Relaxed structures: Fm-3m NaF(100) on P63/mmc WS2(0001)

7 cells of NaF(100) on 8 of WS2(0001), with [011] along [11-20]; the film is strained by −1.5% and −2.5% in the plane and +0.9% along its normal. The learned potential PET-MAD placed the film on the substrate, for up to three pairs of terminations. DFT then relaxed up to 6 Å on each side of the interface, with the rest of the substrate held and the rest of the film rigid, and the same atoms of each slab alone.

The interface (56 F, 56 Na, 64 S and 32 W atoms), relaxed in r2SCAN+rVV10:
208
Lattice="3.1674 0 0 0 21.9444 0 0 0 56" pbc="T T F"
S 1.585 0.913 7.589
S 0.001 3.656 7.589
S 1.585 6.399 7.589
S 0.001 9.143 7.589
S 1.585 11.886 7.589
S 0.001 14.629 7.589
S 1.585 17.372 7.589
S 0.001 20.115 7.589
W 3.167 1.827 9.15
W 1.583 4.57 9.15
W 3.167 7.314 9.15
W 1.583 10.056 9.15
W 3.167 12.8 9.15
W 1.583 15.543 9.15
W 3.167 18.286 9.15
W 1.583 21.029 9.15
S 1.584 0.914 10.712
S 0 3.657 10.712
S 1.584 6.4 10.712
S 0 9.143 10.712
S 1.584 11.886 10.712
S 0 14.63 10.712
S 1.584 17.373 10.712
S 0 20.116 10.712
S 0 1.829 13.765
S 1.584 4.572 13.765
S 0 7.315 13.765
S 1.584 10.058 13.765
S 0 12.801 13.765
S 1.584 15.544 13.765
S 0 18.287 13.765
S 1.584 21.03 13.765
W 1.584 0.914 15.327
W 0 3.657 15.327
W 1.584 6.4 15.327
W 0 9.143 15.327
W 1.584 11.887 15.327
W 0 14.63 15.327
W 1.584 17.373 15.327
W 0 20.116 15.327
S 0 1.829 16.889
S 1.584 4.572 16.889
S 0 7.315 16.889
S 1.584 10.058 16.889
S 0 12.801 16.889
S 1.584 15.544 16.889
S 0 18.287 16.889
S 1.584 21.03 16.889
S 1.584 0.914 19.975
S 0 3.657 19.975
S 1.584 6.4 19.975
S 0 9.143 19.975
S 1.584 11.887 19.975
S 0 14.63 19.975
S 1.584 17.373 19.975
S 0 20.116 19.975
W 0 1.829 21.537
W 1.584 4.572 21.537
W 0 7.315 21.537
W 1.584 10.058 21.537
W 0 12.801 21.537
W 1.584 15.544 21.537
W 0 18.287 21.537
W 1.584 21.03 21.537
S 1.584 0.914 23.098
S 0 3.657 23.098
S 1.584 6.4 23.098
S 0 9.143 23.098
S 1.584 11.887 23.098
S 0 14.63 23.098
S 1.584 17.373 23.098
S 0 20.116 23.098
S 0.001 1.842 26.131
S 0.001 18.28 26.123
S 1.584 21.033 26.114
S 1.584 4.586 26.172
S 0.001 7.321 26.201
S 1.584 10.054 26.211
S 0.001 12.79 26.19
S 1.584 15.531 26.156
W 1.584 0.911 27.683
W 0.001 3.65 27.722
W 0.001 14.636 27.731
W 1.585 17.379 27.694
W 0 20.117 27.675
W 1.585 6.396 27.758
W 0.001 9.141 27.774
W 1.585 11.892 27.764
S 0.001 18.304 29.249
S 1.584 21.023 29.242
S 0.001 1.804 29.257
S 1.584 4.545 29.297
S 0.001 7.303 29.327
S 1.584 10.064 29.332
S 0.001 12.827 29.316
S 1.584 15.569 29.282
Na 1.542 0.689 32.295
F 3.124 2.265 32.314
Na 1.542 3.83 32.317
F 3.127 5.397 32.261
Na 1.543 6.962 32.286
F 3.127 8.53 32.291
Na 1.543 10.086 32.337
F 3.127 11.641 32.297
Na 1.544 13.209 32.297
F 3.128 14.774 32.269
Na 1.543 16.341 32.315
F 3.126 17.909 32.314
Na 1.543 19.486 32.298
F 3.127 21.06 32.255
F 1.542 0.682 34.586
Na 3.126 2.253 34.604
F 1.542 3.825 34.596
Na 3.126 5.391 34.591
F 1.542 6.954 34.584
Na 3.126 8.519 34.601
F 1.542 10.087 34.608
Na 3.125 11.654 34.606
F 1.542 13.22 34.59
Na 3.126 14.785 34.595
F 1.542 16.35 34.597
Na 3.126 17.922 34.603
F 1.542 19.495 34.586
Na 3.126 21.061 34.587
Na 1.541 0.683 36.899
F 3.125 2.252 36.896
Na 1.542 3.822 36.902
F 3.125 5.388 36.893
Na 1.542 6.954 36.9
F 3.125 8.52 36.897
Na 1.542 10.088 36.907
F 3.125 11.657 36.899
Na 1.542 13.224 36.903
F 3.126 14.79 36.895
Na 1.542 16.357 36.903
F 3.126 17.927 36.896
Na 1.542 19.495 36.899
F 3.125 21.062 36.891
F 1.542 0.684 39.205
Na 3.126 2.252 39.205
F 1.542 3.819 39.205
Na 3.126 5.387 39.205
F 1.542 6.954 39.205
Na 3.126 8.522 39.205
F 1.542 10.089 39.205
Na 3.126 11.656 39.205
F 1.542 13.224 39.205
Na 3.126 14.791 39.205
F 1.542 16.359 39.205
Na 3.126 17.926 39.205
F 1.542 19.494 39.205
Na 3.126 21.061 39.205
Na 1.542 0.684 41.498
F 3.126 2.252 41.498
Na 1.542 3.819 41.498
F 3.126 5.387 41.498
Na 1.542 6.954 41.498
F 3.126 8.522 41.498
Na 1.542 10.089 41.498
F 3.126 11.656 41.498
Na 1.542 13.224 41.498
F 3.126 14.791 41.498
Na 1.542 16.359 41.498
F 3.126 17.926 41.498
Na 1.542 19.494 41.498
F 3.126 21.061 41.498
F 1.542 0.684 43.791
Na 3.126 2.252 43.791
F 1.542 3.819 43.791
Na 3.126 5.387 43.791
F 1.542 6.954 43.791
Na 3.126 8.522 43.791
F 1.542 10.089 43.791
Na 3.126 11.656 43.791
F 1.542 13.224 43.791
Na 3.126 14.791 43.791
F 1.542 16.359 43.791
Na 3.126 17.926 43.791
F 1.542 19.494 43.791
Na 3.126 21.061 43.791
Na 1.548 0.688 46.101
F 3.133 2.256 46.093
Na 1.548 3.822 46.101
F 3.133 5.391 46.093
Na 1.548 6.957 46.101
F 3.133 8.525 46.093
Na 1.548 10.092 46.101
F 3.133 11.66 46.093
Na 1.548 13.227 46.101
F 3.133 14.795 46.093
Na 1.548 16.362 46.101
F 3.133 17.93 46.093
Na 1.548 19.497 46.101
F 3.133 21.065 46.093
F 1.544 0.682 48.429
Na 3.127 2.249 48.388
F 1.544 3.817 48.429
Na 3.127 5.384 48.388
F 1.544 6.952 48.429
Na 3.127 8.519 48.388
F 1.544 10.087 48.429
Na 3.127 11.654 48.388
F 1.544 13.222 48.429
Na 3.127 14.789 48.388
F 1.544 16.357 48.429
Na 3.127 17.924 48.388
F 1.544 19.492 48.429
Na 3.127 21.059 48.388

The strained slab of Fm-3m NaF(100) alone (56 F and 56 Na atoms), relaxed in r2SCAN+rVV10:
112
Lattice="3.1674 0 0 0 21.9444 0 0 0 30.24" pbc="T T F"
Na 1.543 0.682 7.065
F 3.127 2.25 7.053
Na 1.543 3.817 7.073
F 3.127 5.385 7.054
Na 1.542 6.952 7.067
F 3.126 8.52 7.054
Na 1.542 10.087 7.072
F 3.127 11.655 7.054
Na 1.543 13.222 7.069
F 3.128 14.79 7.054
Na 1.544 16.357 7.071
F 3.127 17.924 7.055
Na 1.544 19.491 7.069
F 3.128 21.059 7.052
F 1.542 0.684 9.369
Na 3.125 2.25 9.367
F 1.543 3.818 9.371
Na 3.126 5.385 9.368
F 1.543 6.953 9.371
Na 3.127 8.52 9.368
F 1.543 10.088 9.371
Na 3.127 11.656 9.367
F 1.543 13.224 9.371
Na 3.126 14.791 9.367
F 1.543 16.359 9.372
Na 3.126 17.926 9.37
F 1.542 19.494 9.371
Na 3.126 21.061 9.364
Na 1.541 0.686 11.675
F 3.126 2.253 11.676
Na 1.542 3.821 11.678
F 3.126 5.389 11.677
Na 1.542 6.956 11.675
F 3.126 8.524 11.676
Na 1.541 10.091 11.677
F 3.125 11.659 11.676
Na 1.541 13.226 11.675
F 3.125 14.793 11.676
Na 1.541 16.36 11.677
F 3.125 17.928 11.677
Na 1.541 19.496 11.676
F 3.125 21.063 11.675
F 1.542 0.686 13.982
Na 3.126 2.254 13.982
F 1.542 3.821 13.982
Na 3.126 5.388 13.982
F 1.542 6.956 13.982
Na 3.126 8.523 13.982
F 1.542 10.091 13.982
Na 3.126 11.658 13.982
F 1.542 13.226 13.982
Na 3.126 14.793 13.982
F 1.542 16.361 13.982
Na 3.126 17.928 13.982
F 1.542 19.496 13.982
Na 3.126 21.063 13.982
Na 1.542 0.686 16.275
F 3.126 2.254 16.275
Na 1.542 3.821 16.275
F 3.126 5.388 16.275
Na 1.542 6.956 16.275
F 3.126 8.523 16.275
Na 1.542 10.091 16.275
F 3.126 11.658 16.275
Na 1.542 13.226 16.275
F 3.126 14.793 16.275
Na 1.542 16.361 16.275
F 3.126 17.928 16.275
Na 1.542 19.496 16.275
F 3.126 21.063 16.275
F 1.542 0.686 18.568
Na 3.126 2.254 18.568
F 1.542 3.821 18.568
Na 3.126 5.388 18.568
F 1.542 6.956 18.568
Na 3.126 8.523 18.568
F 1.542 10.091 18.568
Na 3.126 11.658 18.568
F 1.542 13.226 18.568
Na 3.126 14.793 18.568
F 1.542 16.361 18.568
Na 3.126 17.928 18.568
F 1.542 19.496 18.568
Na 3.126 21.063 18.568
Na 1.548 0.689 20.878
F 3.133 2.257 20.87
Na 1.548 3.824 20.878
F 3.133 5.392 20.87
Na 1.548 6.959 20.878
F 3.133 8.527 20.87
Na 1.548 10.094 20.878
F 3.133 11.662 20.87
Na 1.548 13.229 20.878
F 3.133 14.797 20.87
Na 1.548 16.364 20.878
F 3.133 17.932 20.87
Na 1.548 19.499 20.878
F 3.133 21.067 20.87
F 1.544 0.684 23.206
Na 3.126 2.251 23.165
F 1.544 3.819 23.206
Na 3.126 5.386 23.165
F 1.544 6.954 23.206
Na 3.126 8.521 23.165
F 1.544 10.089 23.206
Na 3.126 11.656 23.165
F 1.544 13.224 23.206
Na 3.126 14.791 23.165
F 1.544 16.359 23.206
Na 3.126 17.926 23.165
F 1.544 19.494 23.206
Na 3.126 21.061 23.165
